Relaxed point defects in NaLi2Ge3SeS5 (P-1)

Each is one defect in a periodic cell, named by the atoms that it adds and removes. Nearby atoms may have rearranged, and its site needn't be the most stable one. Unless it was free, the lattice is the bulk crystal's, which may come from another functional.

Ge in place of one Na atom (Ge19Li12Na5S30Se6, charge -2, atomic moments summing to 0.6 μB), loosely relaxed in r2SCAN:
72
Lattice="-0.5751 -5.5707 -10.0083 -9.9842 -8.0156 0.0146 -10.2679 8.2792 0.0029" pbc="T T T"
S -13.071 -0.298 -9.445
Ge -11.686 1.786 -9.35
S -16.418 -7.415 -9.175
Se -11.494 -10.827 -9.135
Se -8.302 -2.941 -9.095
S -9.669 -7.374 -8.995
Ge -17.48 -3.712 -8.955
Ge -10.51 -3.577 -9.028
Se -15.263 -2.991 -8.965
Ge -3.673 -3.611 -8.937
Li -12.502 -8.712 -7.962
Ge -10.855 -5.728 -7.982
Li -15.22 -0.525 -8.023
Ge -17.772 -5.947 -7.891
Ge -3.507 -5.811 -7.926
Li -9.34 -0.795 -7.941
S -5.616 -6.49 -7.771
S -12.929 -6.191 -7.575
S -4.948 -2.235 -7.59
S -10.091 1.562 -7.557
S -18.63 -2.357 -7.539
S -11.62 -2.322 -7.48
Li -0.808 -3.448 -6.654
Li -7.452 -3.331 -6.655
Li -14.279 -3.641 -6.517
S -9.73 -5.21 -6.052
S -16.55 -5.046 -5.919
S -2.896 -4.91 -5.882
S -11.343 -9.174 -5.726
Ge -17.904 -3.289 -5.611
Ge -4.469 -3.315 -5.649
S -14.674 -1.162 -5.563
S -8.059 -1.105 -5.618
Ge -11.068 -3.429 -5.546
Na -5.184 -6.654 -5.072
Na -8.945 1.528 -4.979
Na -12.083 -6.606 -4.938
S -6.236 -4.048 -4.633
Ge -3.062 -1.752 -4.52
Ge -16.494 -1.69 -4.504
S -12.812 -3.987 -4.4
Ge -9.712 -1.79 -4.382
S -9.637 4.211 -4.408
S -17.827 0.104 -3.997
S -11.121 -0.057 -3.879
S -4.32 -0.022 -3.771
Li -6.583 -1.773 -3.445
Li -13.4 -1.65 -3.369
Li -10.032 -9.553 -3.29
S -2.223 -2.961 -2.817
S -15.918 -2.848 -2.608
S -11.032 -7.179 -2.459
S -8.993 -2.828 -2.477
S -14.671 1.031 -2.447
S -7.942 1.047 -2.431
Li -8.398 3.53 -2.252
Ge -16.752 0.54 -2.033
Ge -9.979 0.498 -1.955
Ge -3.046 0.259 -1.864
Li -11.76 -4.883 -1.661
Li -15.392 3.222 -1.466
Se -5.638 -2.571 -1.122
Ge -3.387 -2.082 -1.084
S -7.542 -6.021 -1.029
Ge -17.05 -1.645 -1.028
S -4.198 1.991 -0.963
Se -12.436 -2.384 -0.941
Ge -10.247 -1.686 -0.949
S -11.147 2.149 -0.944
Se -9.237 5.635 -0.932
Na -13.579 0.122 0.003
Na -6.482 0.066 -0.004

Ge in place of one Li atom (Ge19Li11Na6S30Se6, charge +3), loosely relaxed in r2SCAN:
72
Lattice="-0.5751 -5.5707 -10.0083 -9.9842 -8.0156 0.0146 -10.2679 8.2792 0.0029" pbc="T T T"
Na -7.324 -5.569 -9.984
Ge -3.747 -3.641 -9.079
S -13.08 0.778 -9.098
Se -11.454 -10.91 -9.008
S -9.573 -7.421 -8.969
Ge -10.531 -3.626 -8.997
Ge -17.34 -3.425 -9.019
Se -8.304 -2.992 -9.048
Se -15.153 -2.814 -8.965
S -16.864 -7.431 -8.795
Ge -3.914 -5.833 -8.072
Li -12.642 -8.667 -7.974
Ge -10.813 -5.794 -7.99
Ge -17.762 -5.548 -7.959
Li -15.568 -0.441 -7.995
Li -8.975 -0.841 -7.89
S -5.939 -6.334 -7.583
S -12.904 -6.246 -7.615
S -4.89 -2.385 -7.598
S -9.976 2.239 -7.6
S -11.698 -2.365 -7.515
S -18.638 -2.289 -7.432
Ge -0.61 -3.815 -6.83
Li -14.184 -3.629 -6.576
Li -7.53 -3.63 -6.542
S -2.78 -5.16 -6.136
S -16.69 -5.176 -5.988
S -9.736 -5.244 -6.043
S -11.277 -9.464 -5.782
Ge -4.35 -3.483 -5.651
Ge -11.103 -3.464 -5.6
S -8.053 -1.227 -5.58
Ge -17.897 -3.323 -5.512
S -14.825 -1.248 -5.528
Na -12.054 -6.676 -5.065
Na -15.56 1.44 -4.962
Na -8.986 1.369 -4.969
S -9.908 4.14 -4.689
S -6.048 -4.148 -4.512
S -12.834 -4.05 -4.42
Ge -9.749 -1.881 -4.382
Ge -2.972 -1.94 -4.44
Ge -16.504 -1.751 -4.267
S -4.264 -0.13 -3.987
S -11.169 -0.17 -3.839
S -17.861 0.029 -3.85
Li -13.418 -1.741 -3.401
Li -9.975 -9.501 -3.303
Li -6.69 -1.658 -3.34
S -2.24 -2.968 -2.56
S -11.063 -7.138 -2.521
S -9.029 -2.973 -2.496
Li -11.535 -4.645 -2.387
S -15.797 -2.789 -2.369
S -7.96 0.902 -2.43
S -14.7 1.057 -2.355
Li -5.056 -4.792 -2.073
Ge -3.143 0.371 -2.048
Ge -10.005 0.365 -1.938
Ge -16.75 0.547 -1.902
Li -8.406 3.148 -1.476
Se -9.306 5.597 -1.086
S -7.633 -6.004 -0.963
Se -5.641 -2.509 -0.952
Ge -3.469 -1.805 -1.03
S -11.096 2.094 -0.958
S -4.232 2.092 -1.041
Ge -10.19 -1.829 -0.896
Ge -17.139 -1.648 -0.911
Se -12.307 -2.751 -0.755
Na -9.957 -8.058 -0.194
Na -13.404 0.195 -0.027

Ge in place of one Li atom (Ge19Li11Na6S30Se6, charge -1), relaxed in r2SCAN:
72
Lattice="-0.5751 -5.5707 -10.0083 -9.9842 -8.0156 0.0146 -10.2679 8.2792 0.0029" pbc="T T T"
Se -15.103 -2.771 -9.156
Ge -17.271 -3.489 -9.07
Se -8.364 -2.968 -9.086
S -16.454 -7.385 -9.032
Ge -10.537 -3.705 -9.047
Ge -3.81 -3.687 -8.969
S -13.28 0.732 -8.959
Se -11.566 -11.049 -8.932
Ge -12.44 -8.532 -8.263
Li -8.957 -0.575 -8.107
S -10.149 -7.759 -7.977
Ge -4.123 -5.854 -7.954
Ge -17.579 -5.666 -8.048
Li -15.921 -0.509 -8.001
Ge -10.949 -5.742 -7.778
S -11.848 -2.389 -7.73
S -6.205 -6.322 -7.589
S -9.659 1.855 -7.647
S -13.117 -5.913 -7.469
S -5.069 -2.536 -7.478
S -18.442 -2.296 -7.521
Li -14.168 -3.615 -6.765
Li -7.512 -3.611 -6.595
Li -0.728 -3.703 -6.494
S -16.458 -5.149 -6.113
S -3.023 -5.335 -6.012
S -9.865 -5.021 -5.91
S -8.006 -1.163 -5.81
Ge -11.242 -3.239 -5.702
S -14.788 -1.085 -5.684
Ge -17.806 -3.383 -5.602
Ge -4.384 -3.542 -5.546
S -11.225 -9.402 -5.339
Na -12.121 -6.675 -4.958
Na -5.392 -6.748 -5.011
Na -8.814 1.403 -5.018
Ge -9.754 -1.742 -4.647
S -6.132 -4.082 -4.396
S -12.895 -3.825 -4.404
Ge -16.429 -1.756 -4.439
S -9.54 4.031 -4.435
Ge -3.006 -1.991 -4.291
S -4.366 -0.198 -3.855
S -17.857 -0.028 -3.927
S -11.016 -0.064 -3.843
Li -13.367 -1.448 -3.493
Li -20.025 -1.687 -3.387
Li -6.814 -1.637 -3.391
S -9.107 -3.108 -3.01
S -15.685 -2.753 -2.517
S -7.749 0.849 -2.545
S -14.684 1.083 -2.465
Li -11.465 -4.413 -2.387
S -2.481 -3.129 -2.361
S -11.218 -7.018 -2.346
Li -5.026 -4.698 -2.071
Ge -16.728 0.531 -2.002
Ge -9.718 0.072 -1.901
Ge -3.257 0.374 -1.928
Li -8.663 3.122 -1.902
S -10.934 1.905 -1.058
S -7.622 -6.071 -1.013
Ge -16.991 -1.664 -1.007
Se -9.187 5.621 -0.97
Se -5.829 -2.47 -0.859
Ge -3.619 -1.819 -0.904
S -4.415 2.033 -0.9
Se -12.078 -2.38 -0.791
Ge -9.584 -2.24 -0.817
Na -6.588 0.223 -0.086
Na -13.272 0.286 -0.129
Na -20.225 0.225 -0.046

Ge in place of one Li atom (Ge19Li11Na6S30Se6, charge -3), loosely relaxed in r2SCAN:
72
Lattice="-0.5751 -5.5707 -10.0083 -9.9842 -8.0156 0.0146 -10.2679 8.2792 0.0029" pbc="T T T"
Na -0.749 -5.643 -9.99
Ge -4.117 -2.977 -9.132
Se -8.315 -2.909 -9.133
Se -15.104 -2.754 -9.136
Se -11.559 -11.05 -8.965
S -16.414 -7.371 -9.02
Ge -10.477 -3.697 -9.028
Ge -17.268 -3.491 -9.022
S -13.381 1.002 -8.948
Ge -12.328 -8.702 -8.325
Li -5.439 -8.449 -8.211
Ge -4.233 -5.356 -8.136
Li -9.008 -0.614 -8.06
S -10.109 -7.738 -7.975
Ge -17.567 -5.68 -8.023
Ge -10.939 -5.735 -7.775
S -11.756 -2.348 -7.705
S -6.262 -6.084 -7.623
S -9.651 1.831 -7.637
S -13.103 -5.827 -7.491
S -18.496 -2.363 -7.477
S -5.103 -2.429 -6.912
Li -14.13 -3.591 -6.752
Li -0.778 -3.788 -6.584
Li -7.281 -3.683 -6.63
S -3.033 -5.37 -6.145
S -16.462 -5.176 -6.08
S -9.858 -5.026 -5.902
S -8.052 -1.183 -5.807
Ge -11.245 -3.269 -5.661
S -14.794 -1.122 -5.697
Ge -17.833 -3.417 -5.559
S -11.152 -9.557 -5.403
Ge -4.344 -3.712 -5.319
Na -12.092 -6.815 -5.065
Na -5.302 -6.807 -5.108
Na -8.855 1.381 -5.004
Ge -9.776 -1.748 -4.619
S -12.937 -3.877 -4.434
Ge -16.44 -1.759 -4.445
S -9.534 3.996 -4.362
Ge -2.864 -2.198 -4.259
S -6.056 -4.322 -4.126
S -4.28 -0.449 -4.048
S -17.814 0.006 -3.914
S -11.064 -0.086 -3.81
Li -6.757 -1.854 -3.457
Li -13.344 -1.541 -3.392
Li -20.154 -1.453 -3.258
S -9.014 -3.074 -3.024
S -11.13 -7.212 -2.479
S -15.705 -2.743 -2.51
S -7.802 0.854 -2.548
S -14.613 1.01 -2.447
Ge -3.271 0.362 -2.171
S -12.542 5.213 -2.215
Li -12.102 -4.772 -2.143
Ge -16.676 0.536 -1.992
Li -5.053 -4.795 -1.876
Ge -9.73 0.044 -1.878
Li -8.696 3.124 -1.914
S -4.411 2.125 -1.709
S -7.561 -6.06 -0.997
Ge -16.978 -1.641 -0.982
S -10.932 1.892 -1.018
Se -12.056 -2.437 -0.857
Ge -9.57 -2.307 -0.865
Ge -3.566 -1.711 -0.944
Se -9.176 5.665 -0.95
Se -5.766 -2.426 -0.848
Na -6.374 0.407 -0.249
Na -13.266 0.223 -0.106

Ge in place of one Li atom (Ge19Li11Na6S30Se6, charge -2, atomic moments summing to 0.7 μB), loosely relaxed in r2SCAN:
72
Lattice="-0.5751 -5.5707 -10.0083 -9.9842 -8.0156 0.0146 -10.2679 8.2792 0.0029" pbc="T T T"
Na -10.928 2.617 -9.999
Ge -17.275 -3.493 -9.051
Ge -3.847 -3.313 -9.093
Se -8.341 -2.938 -9.111
Se -15.105 -2.772 -9.14
Se -11.429 -11.036 -8.951
S -16.436 -7.377 -9.042
Ge -10.509 -3.702 -9.029
S -13.338 0.843 -8.956
Ge -12.338 -8.611 -8.258
Ge -4.133 -5.58 -8.087
Li -9.013 -0.615 -8.067
Li -15.747 -0.324 -8.14
S -10.08 -7.729 -7.996
Ge -17.577 -5.68 -8.042
Ge -10.925 -5.736 -7.769
S -11.808 -2.377 -7.703
S -6.194 -6.16 -7.631
S -9.654 1.828 -7.634
S -13.091 -5.908 -7.479
S -18.472 -2.333 -7.504
S -5.083 -2.427 -7.22
Li -7.357 -3.662 -6.654
Li -14.153 -3.608 -6.747
Li -0.721 -3.731 -6.518
S -3.005 -5.308 -6.096
S -16.465 -5.162 -6.103
S -9.855 -5.028 -5.89
S -8.031 -1.178 -5.818
Ge -11.24 -3.262 -5.661
S -14.781 -1.101 -5.696
Ge -17.824 -3.397 -5.586
Ge -4.372 -3.59 -5.457
S -11.201 -9.446 -5.399
Na -5.308 -6.761 -5.071
Na -12.093 -6.723 -4.99
Na -8.831 1.388 -5.004
Ge -9.756 -1.748 -4.625
Ge -16.434 -1.753 -4.457
S -12.927 -3.869 -4.416
S -9.543 4.024 -4.403
S -6.098 -4.18 -4.289
Ge -2.946 -2.067 -4.296
S -4.332 -0.296 -3.963
S -17.829 0.002 -3.941
S -11.032 -0.082 -3.805
Li -13.364 -1.486 -3.452
Li -6.821 -1.758 -3.43
Li -20.119 -1.491 -3.309
S -9.031 -3.087 -3.023
S -15.699 -2.746 -2.527
S -7.775 0.835 -2.545
S -14.644 1.045 -2.467
S -11.165 -7.166 -2.396
S -2.371 -3.085 -2.316
Li -12.01 -4.679 -2.14
Li -5.109 -4.78 -1.974
Ge -3.268 0.347 -2.046
Ge -16.7 0.532 -2.01
Ge -9.718 0.027 -1.868
Li -8.698 3.114 -1.933
S -4.371 2.109 -1.317
S -7.574 -6.051 -1.024
Ge -16.991 -1.654 -1.007
S -10.934 1.877 -1.029
Se -9.186 5.641 -0.976
Se -5.807 -2.465 -0.851
Ge -3.604 -1.788 -0.931
Se -12.091 -2.418 -0.802
Ge -9.597 -2.321 -0.841
Na -6.492 0.306 -0.173
Na -13.267 0.255 -0.112

Ge in place of one Se atom (Ge19Li12Na6S30Se5, charge +2), relaxed in r2SCAN:
72
Lattice="-0.5751 -5.5707 -10.0083 -9.9842 -8.0156 0.0146 -10.2679 8.2792 0.0029" pbc="T T T"
Ge -11.525 -10.823 -9.981
Na -7.353 -5.504 -9.967
Na -14.083 -5.281 -9.965
S -16.361 -7.364 -9.059
Ge -17.33 -3.525 -9.063
Ge -3.819 -3.533 -9.123
Se -8.284 -2.888 -9.078
Se -15.175 -2.738 -9.144
Ge -10.46 -3.592 -8.999
S -13.216 0.855 -8.979
S -9.465 -7.388 -8.929
Ge -17.558 -5.714 -8.055
Li -15.828 -0.373 -8.086
Ge -10.748 -5.764 -7.978
Ge -4.08 -5.689 -8.02
Li -9.171 -0.711 -7.889
S -12.839 -6.218 -7.628
S -6.128 -6.209 -7.574
S -9.642 1.793 -7.603
Li -12.727 -8.628 -7.54
S -18.608 -2.435 -7.517
S -11.656 -2.341 -7.521
S -4.76 -2.271 -7.48
Li -14.228 -3.417 -6.744
Li -7.43 -3.754 -6.594
Li -10.73 4.185 -6.45
S -16.421 -5.183 -6.14
S -2.904 -5.195 -6.111
S -9.733 -5.219 -5.997
S -14.817 -1.071 -5.762
S -11.173 -9.352 -5.62
Ge -17.796 -3.44 -5.624
Ge -11.118 -3.44 -5.59
S -8.04 -1.323 -5.578
Ge -4.269 -3.449 -5.543
Na -5.274 -6.726 -5.02
Na -11.949 -6.611 -4.958
Na -8.732 1.314 -4.998
S -12.987 -3.93 -4.591
Ge -16.449 -1.761 -4.507
S -6.004 -4.073 -4.419
Ge -9.723 -1.915 -4.352
Ge -2.868 -1.863 -4.362
S -9.471 3.946 -4.37
S -17.839 -0.033 -3.953
S -4.189 -0.017 -3.942
S -11.149 -0.195 -3.826
Li -13.574 -1.279 -3.662
Li -19.89 -1.799 -3.441
Li -6.723 -1.731 -3.35
S -15.662 -2.782 -2.588
S -8.98 -2.987 -2.46
S -14.616 0.981 -2.466
S -2.152 -2.824 -2.432
S -7.978 0.789 -2.378
Li -12.996 -4.511 -2.301
S -11.341 -6.571 -1.975
Ge -16.688 0.466 -2.031
Li -5.073 -4.866 -1.934
Ge -10.045 0.343 -1.917
Ge -3.402 0.467 -1.88
Li -8.443 3.223 -1.944
S -7.576 -6.119 -1.062
Se -5.666 -2.464 -0.96
Ge -16.931 -1.708 -1.014
Se -9.111 5.555 -0.999
Ge -3.494 -1.767 -0.943
S -4.711 2.02 -0.927
S -11.116 2.053 -0.927
Ge -10.068 -1.862 -0.844
Se -12.093 -3.051 -0.386
Na -10.249 7.927 -0.05

Ge in place of one Se atom (Ge19Li12Na6S30Se5, charge -2), loosely relaxed in r2SCAN:
72
Lattice="-0.5751 -5.5707 -10.0083 -9.9842 -8.0156 0.0146 -10.2679 8.2792 0.0029" pbc="T T T"
Na -11.002 2.5 -9.857
Se -15.541 -2.814 -9.289
Ge -3.181 -3.58 -9.245
S -9.609 -7.365 -9.058
Se -8.343 -2.925 -9.057
S -16.521 -7.141 -9.005
Ge -10.54 -3.59 -9.01
Ge -17.798 -3.294 -8.968
S -13.427 0.544 -9.002
Ge -10.879 -10.837 -8.426
Li -8.775 -0.488 -8.321
Ge -4.102 -5.742 -8.18
Li -12.608 -8.691 -8.124
Ge -10.834 -5.774 -8.022
Ge -17.751 -5.539 -7.994
Li -15.743 -0.455 -8
S -12.898 -6.283 -7.607
S -6.201 -6.265 -7.645
S -4.522 -2.472 -7.633
S -11.834 -2.442 -7.535
S -9.72 1.645 -7.463
S -18.504 -2.082 -7.171
Li -7.338 -4.022 -6.69
Li -14.272 -3.541 -6.672
Li -10.901 3.58 -6.444
S -2.977 -5.498 -6.114
S -9.755 -5.237 -6.067
S -16.518 -5.078 -6.112
Ge -4.124 -3.588 -5.69
S -14.759 -1.235 -5.706
Ge -11.146 -3.457 -5.599
S -7.962 -1.347 -5.601
S -11.077 -9.275 -5.412
Ge -17.84 -3.351 -5.415
Na -15.531 1.439 -5.104
Na -12.005 -6.722 -4.957
Na -8.629 1.305 -4.977
S -12.894 -4.08 -4.479
S -5.903 -4.114 -4.541
Ge -2.827 -2 -4.404
Ge -9.706 -1.869 -4.44
Ge -16.401 -1.746 -4.356
S -9.584 3.954 -4.312
S -4.287 -0.269 -3.976
S -17.759 -0.004 -3.978
S -11.06 -0.078 -3.95
Li -6.495 -1.832 -3.547
Li -19.943 -1.527 -3.363
Li -13.525 -1.27 -3.281
S -14.477 0.978 -2.59
S -2.367 -3.127 -2.453
S -9.079 -2.956 -2.532
S -15.683 -2.665 -2.425
S -7.92 0.986 -2.389
S -11.191 -7.073 -2.253
Li -4.642 -4.81 -2.169
Li -12.235 -4.716 -2.169
Ge -16.703 1.056 -2.068
Ge -3.262 0.3 -1.985
Ge -9.969 0.415 -1.995
Li -8.588 3.399 -1.938
Se -5.813 -2.515 -1.088
Ge -16.964 -1.261 -1.1
Ge -3.608 -1.896 -0.993
Ge -10.24 -1.775 -0.986
S -4.311 2.012 -1.012
S -11.11 2.106 -0.973
Se -9.111 5.774 -0.967
Se -12.443 -2.43 -0.91
S -8.754 -5.616 -0.22
Na -6.712 0.075 -0.06
Na -13.65 0.185 -0.017

Ge in place of one Se atom (Ge19Li12Na6S30Se5, charge +1, atomic moments summing to 0.6 μB), relaxed in r2SCAN:
72
Lattice="-0.5751 -5.5707 -10.0083 -9.9842 -8.0156 0.0146 -10.2679 8.2792 0.0029" pbc="T T T"
Ge -11.535 -11.01 -9.962
Na -7.425 -5.529 -9.968
Se -15.137 -2.755 -9.159
S -16.307 -7.343 -9.096
Ge -3.827 -3.643 -9.11
Ge -17.303 -3.52 -9.099
Ge -10.431 -3.52 -8.982
Se -8.235 -2.86 -9.009
S -13.309 0.758 -8.955
S -9.538 -7.339 -8.903
Ge -17.533 -5.718 -8.104
Li -15.853 -0.413 -8.104
Ge -4.186 -5.772 -8.001
Ge -10.756 -5.703 -7.969
S -12.859 -6.173 -7.656
Li -9.224 -0.798 -7.715
Li -12.688 -8.619 -7.579
S -18.592 -2.436 -7.559
S -9.614 1.75 -7.642
S -6.228 -6.304 -7.54
S -11.619 -2.266 -7.478
S -4.736 -2.342 -7.469
Li -14.156 -3.435 -6.773
Li -10.684 3.977 -6.558
Li -7.472 -3.744 -6.538
S -16.418 -5.182 -6.179
S -2.933 -5.292 -6.114
S -9.759 -5.168 -5.968
S -14.785 -1.072 -5.791
Ge -17.785 -3.431 -5.658
S -11.178 -9.292 -5.576
Ge -4.246 -3.507 -5.545
Ge -11.115 -3.38 -5.534
S -8.049 -1.343 -5.529
Na -5.295 -6.733 -5.025
Na -12.017 -6.59 -4.967
Na -8.701 1.329 -5.024
S -12.996 -3.924 -4.581
Ge -16.411 -1.764 -4.533
S -5.993 -4.079 -4.404
Ge -2.87 -1.898 -4.364
S -9.488 3.972 -4.439
Ge -9.748 -1.85 -4.263
S -17.795 -0.028 -3.98
S -4.25 -0.099 -3.934
S -11.056 -0.047 -3.803
Li -13.529 -1.115 -3.673
Li -19.885 -1.759 -3.514
Li -6.737 -1.643 -3.319
S -15.591 -2.737 -2.61
S -14.581 1.014 -2.5
S -7.752 0.983 -2.491
S -2.191 -2.885 -2.427
S -9.068 -2.844 -2.351
Li -13.076 -4.534 -2.277
Ge -16.651 0.487 -2.054
S -11.384 -6.678 -2.02
Li -5.121 -4.846 -1.993
Ge -3.444 0.395 -1.877
Ge -9.805 0.476 -1.894
Li -8.499 3.247 -1.9
S -7.517 -6.074 -1.111
Se -9.064 5.598 -1.077
Ge -16.88 -1.686 -1.042
S -10.927 2.276 -0.969
Se -5.73 -2.501 -0.944
Ge -3.547 -1.835 -0.941
S -4.741 1.929 -0.895
Ge -10.331 -1.71 -0.769
Se -12.2 -3.358 -0.23
Na -13.332 0.359 -0.06
Na -10.398 7.793 -0.014

Ge in place of one Se atom (Ge19Li12Na6S30Se5, charge -1, atomic moments summing to 0.5 μB), loosely relaxed in r2SCAN:
72
Lattice="-0.5751 -5.5707 -10.0083 -9.9842 -8.0156 0.0146 -10.2679 8.2792 0.0029" pbc="T T T"
Na -10.992 2.461 -9.943
Ge -3.327 -3.548 -9.296
Se -15.488 -2.795 -9.289
Se -8.341 -2.918 -9.076
S -9.598 -7.376 -9.012
S -16.524 -7.185 -9.002
Ge -10.537 -3.589 -9.008
Ge -17.724 -3.325 -9.006
S -13.368 0.626 -9.047
Ge -10.692 -10.773 -8.366
Li -8.83 -0.489 -8.323
Ge -4.031 -5.704 -8.202
Li -15.706 -0.415 -8.051
Li -12.739 -8.622 -8.01
Ge -10.829 -5.765 -8.004
Ge -17.722 -5.552 -8.016
S -6.107 -6.192 -7.686
S -4.607 -2.418 -7.651
S -12.91 -6.225 -7.583
S -11.815 -2.426 -7.533
S -9.736 1.739 -7.489
S -18.557 -2.16 -7.201
Li -7.37 -3.914 -6.68
Li -14.247 -3.553 -6.694
Li -10.82 3.607 -6.28
S -2.937 -5.405 -6.157
S -9.757 -5.228 -6.05
S -16.512 -5.097 -6.127
S -14.785 -1.227 -5.759
Ge -4.165 -3.543 -5.711
Ge -11.145 -3.445 -5.593
S -7.985 -1.341 -5.61
S -11.091 -9.289 -5.432
Ge -17.83 -3.38 -5.404
Na -15.487 1.447 -5.11
Na -12.008 -6.698 -4.953
Na -8.645 1.29 -4.978
S -5.909 -4.115 -4.544
S -12.907 -4.027 -4.467
Ge -2.862 -1.977 -4.419
Ge -9.711 -1.877 -4.424
Ge -16.402 -1.733 -4.384
S -9.539 3.939 -4.245
S -4.314 -0.244 -4.009
S -17.75 0.007 -3.977
S -11.095 -0.119 -3.915
Li -6.544 -1.823 -3.522
Li -19.94 -1.534 -3.366
Li -13.538 -1.363 -3.325
S -14.456 0.931 -2.594
S -2.386 -3.111 -2.48
S -9.075 -2.971 -2.521
S -15.675 -2.685 -2.468
S -7.949 0.915 -2.384
S -11.245 -7.058 -2.244
Li -4.619 -4.83 -2.191
Li -12.252 -4.732 -2.207
Ge -16.67 1.009 -2.057
Ge -3.322 0.314 -2.013
Ge -10.005 0.383 -1.969
Li -8.537 3.34 -1.87
Se -5.82 -2.531 -1.061
Ge -16.949 -1.304 -1.109
Ge -3.628 -1.88 -1.021
S -4.419 2.002 -1.045
S -11.12 2.092 -0.962
Se -9.098 5.746 -0.972
Ge -10.225 -1.816 -0.945
Se -12.386 -2.597 -0.747
S -8.726 -5.664 -0.218
Na -6.707 0.089 -0.064
Na -13.641 0.147 -0.02

Ge in place of one S atom (Ge19Li12Na6S29Se6, charge +2), relaxed in r2SCAN:
72
Lattice="-0.5751 -5.5707 -10.0083 -9.9842 -8.0156 0.0146 -10.2679 8.2792 0.0029" pbc="T T T"
Ge -17.195 -3.403 -9.085
Se -14.981 -2.856 -9.076
S -9.621 -7.411 -9.045
Ge -10.585 -3.66 -8.979
Se -8.354 -3.041 -8.976
S -13.15 0.764 -9
S -16.474 -7.249 -8.915
Ge -3.774 -3.719 -8.881
Se -11.525 -10.884 -8.521
Li -13.114 -8.622 -8.521
Ge -4.121 -5.938 -7.963
Ge -10.866 -5.847 -7.974
Ge -17.66 -5.535 -7.991
Li -15.95 -0.572 -7.989
Li -8.983 -0.686 -7.945
S -8.004 -10.222 -7.713
S -6.197 -6.383 -7.616
S -9.709 1.796 -7.6
S -12.903 -6.455 -7.528
S -5.033 -2.491 -7.479
S -11.744 -2.395 -7.498
Li -11.146 3.535 -6.752
Li -7.43 -3.797 -6.573
Li -14.234 -3.395 -6.556
Ge -10.776 -9.663 -6.215
S -3.094 -5.465 -5.986
S -9.795 -5.288 -6.022
S -16.749 -4.933 -5.977
Ge -17.963 -3.031 -5.759
Ge -11.11 -3.455 -5.579
S -7.976 -1.3 -5.613
S -14.859 -1.129 -5.577
Ge -4.344 -3.549 -5.508
Na -5.436 -6.787 -4.99
Na -8.738 1.296 -5.02
S -10.089 4.839 -4.959
Na -12.155 -6.576 -4.938
Ge -2.795 -1.964 -4.473
S -6.096 -4.136 -4.38
S -12.885 -3.97 -4.428
Ge -9.693 -1.868 -4.417
Ge -16.546 -1.683 -4.336
S -4.207 -0.209 -3.942
S -11.049 -0.074 -3.931
S -17.93 0.052 -3.824
Li -6.619 -1.789 -3.379
Li -13.449 -1.492 -3.387
Li -20.194 -1.312 -2.881
S -2.197 -3.01 -2.496
S -9.006 -2.918 -2.502
S -15.829 -2.789 -2.469
S -7.887 1.028 -2.452
S -11.028 -7.204 -2.44
S -14.661 1.019 -2.438
Li -11.947 -4.678 -2.21
Li -5.034 -4.82 -2.084
Ge -3.118 0.291 -1.977
Ge -9.934 0.456 -1.998
Ge -16.716 0.565 -1.951
Li -8.212 3.217 -1.41
S -7.543 -5.981 -1.009
Se -12.407 -2.433 -0.984
Ge -3.454 -1.878 -0.968
Ge -10.2 -1.73 -0.987
S -11.099 2.099 -0.96
S -4.072 2.116 -0.974
Se -5.636 -2.552 -0.925
Ge -17.012 -1.606 -0.911
Se -9.176 5.594 -0.854
Na -6.808 -0.025 -0.024
Na -13.447 0.151 0.007
Na -20.15 0.308 0.004

Ge in place of one S atom (Ge19Li12Na6S29Se6, charge -2), loosely relaxed in r2SCAN:
72
Lattice="-0.5751 -5.5707 -10.0083 -9.9842 -8.0156 0.0146 -10.2679 8.2792 0.0029" pbc="T T T"
Na -7.488 -5.527 -9.94
Ge -10.678 -3.412 -9.167
Se -15.105 -2.852 -9.138
Se -11.572 -11.039 -9.045
S -9.789 -7.359 -8.985
S -16.438 -7.315 -9.003
Ge -3.793 -3.659 -9.033
Ge -17.317 -3.456 -9.011
Se -8.368 -2.93 -8.968
S -13.196 0.769 -9.049
Li -12.072 -8.535 -8.16
Ge -4.096 -5.841 -8.026
Ge -17.618 -5.647 -8.006
Ge -10.872 -5.57 -8.024
Li -8.974 -0.665 -7.893
Li -15.625 -0.564 -7.948
S -6.122 -6.446 -7.59
S -9.678 1.802 -7.579
S -12.918 -6.197 -7.523
S -5.032 -2.498 -7.528
S -11.729 -2.371 -7.364
S -18.552 -2.308 -7.443
Li -14.002 -3.645 -6.684
Li -0.683 -3.747 -6.616
Li -7.562 -3.632 -6.57
S -2.989 -5.301 -6.081
S -16.51 -5.147 -6.066
S -9.704 -5.219 -6.024
S -11.229 -9.363 -5.612
Ge -4.38 -3.529 -5.595
S -14.746 -1.251 -5.592
S -7.965 -1.263 -5.552
Ge -11.035 -3.462 -5.507
Ge -17.896 -3.396 -5.545
Na -11.959 -6.695 -5.006
Na -15.536 1.446 -5.01
Na -8.813 1.362 -4.963
Ge -2.996 -1.881 -4.462
S -6.074 -4.152 -4.402
Ge -16.474 -1.808 -4.403
S -9.619 4.013 -4.368
S -12.766 -4.061 -4.317
Ge -9.687 -1.86 -4.347
S -4.339 -0.086 -3.953
S -11.123 -0.166 -3.94
S -17.859 -0.046 -3.946
Li -20.155 -1.649 -3.362
Li -13.315 -1.709 -3.331
Li -6.772 -1.596 -3.27
S -2.319 -2.963 -2.558
S -15.8 -2.817 -2.467
S -11.129 -7.129 -2.404
S -9.054 -2.923 -2.445
S -7.969 0.855 -2.397
S -14.669 1.034 -2.438
Li -11.692 -4.65 -2.05
Li -5.073 -4.844 -1.975
Ge -3.213 0.386 -2.015
Ge -16.724 0.523 -2.009
Ge -10.164 0.668 -1.962
Li -8.664 3.243 -1.922
Ge -11.511 2.492 -1.117
S -7.592 -6.056 -1.01
Ge -3.518 -1.8 -1.016
Ge -17.041 -1.639 -0.956
Ge -10.301 -1.595 -1.01
S -4.369 2.042 -0.987
Se -12.457 -2.468 -0.86
Se -5.701 -2.488 -0.944
Se -9.224 5.635 -0.926
Na -13.484 0.118 0.009
Na -10.261 8.227 -0.008
